Relaxed surfaces of Cs2Na2Si11PbAs10P2 (Pm)

Miller indices refer to the conventional cell with roughly a = 10.1 Å, b = 7.3 Å, c = 11.0 Å, beta = 106.5°. A slab's termination, or an adsorbate's site, needn't be the most stable one. Unless it was free, the lattice is the bulk crystal's, which may come from another functional.

A (001) slab (10 As, 2 Cs, 2 Na, 2 P, 1 Pb and 11 Si atoms), relaxed in r2SCAN with the first 12 atoms held:
28
Lattice="7.3367 0 0 0 10.1005 0 0 0 26.7933" pbc="T T F"
As 1.844 2.056 12.691
As 5.493 2.056 12.691
Si 1.84 5.859 12.68
Si 5.497 5.859 12.68
Si 0 8.889 13.029
Si 3.668 8.891 13.336
Si 0 1.005 13.777
Si 3.668 1.055 13.839
Si 1.816 4.008 14.094
Si 5.52 4.008 14.094
As 1.768 7.756 14.174
As 5.568 7.756 14.174
Na 3.668 6.837 8.364
As 1.638 8.888 9.181
As 5.699 8.888 9.181
Cs 0 2.079 9.52
Si 0 8.219 10.667
Pb 3.668 8.632 10.786
As 3.668 5.749 11.212
As 0 5.836 11.17
As 0 4.01 15.615
As 3.668 4.161 15.587
Si 0 1.593 16.016
Si 3.668 1.795 16.099
P 1.833 1.12 17.249
P 5.504 1.12 17.249
Cs 3.668 8.095 17.286
Na 0 2.913 18.528

A (001) slab (20 As, 4 Cs, 4 Na, 4 P, 2 Pb and 22 Si atoms), relaxed in r2SCAN with the first 24 atoms held:
56
Lattice="10.1005 0 0 0 14.6734 0 0 0 26.9358" pbc="T T F"
As 2.056 1.844 12.691
Si 5.859 1.84 12.68
As 2.056 5.493 12.691
Si 5.859 5.497 12.68
As 2.056 9.18 12.691
Si 5.859 9.177 12.68
As 2.056 12.83 12.691
Si 5.859 12.833 12.68
Si 8.889 0 13.029
Si 8.889 7.337 13.029
Si 8.891 3.668 13.336
Si 8.891 11.005 13.336
Si 1.005 0 13.777
Si 1.055 3.668 13.839
Si 1.005 7.337 13.777
Si 1.055 11.005 13.839
Si 4.008 1.816 14.094
Si 4.008 5.52 14.094
Si 4.008 9.153 14.094
Si 4.008 12.857 14.094
As 7.756 1.768 14.174
As 7.756 5.568 14.174
As 7.756 9.105 14.174
As 7.756 12.905 14.174
Na 6.888 3.668 8.334
As 8.913 1.624 9.19
As 8.913 5.713 9.19
As 9.071 8.938 9.288
As 9.071 13.072 9.288
Cs 2.215 7.371 9.419
Cs 2.215 14.639 9.419
Si 8.285 7.346 10.691
Pb 8.453 11.005 10.7
Si 8.285 14.664 10.691
Pb 8.701 3.668 10.773
As 5.763 3.668 11.216
As 5.863 7.339 11.175
As 5.658 11.005 11.218
As 5.863 14.671 11.175
As 4.027 0.004 15.622
As 4.154 3.668 15.602
As 4.027 7.332 15.622
As 4.159 11.005 15.591
Si 1.63 0.023 16.024
Si 1.63 7.314 16.024
Si 1.786 11.005 16.05
Si 1.791 3.668 16.089
P 1.085 1.845 17.249
Cs 8.049 3.668 17.216
P 1.085 5.492 17.249
Cs 8.179 11.005 17.178
P 1.235 9.173 17.315
P 1.235 12.837 17.315
Na 3.117 0.388 18.415
Na 3.117 6.949 18.415
Na 3.121 11.005 18.475
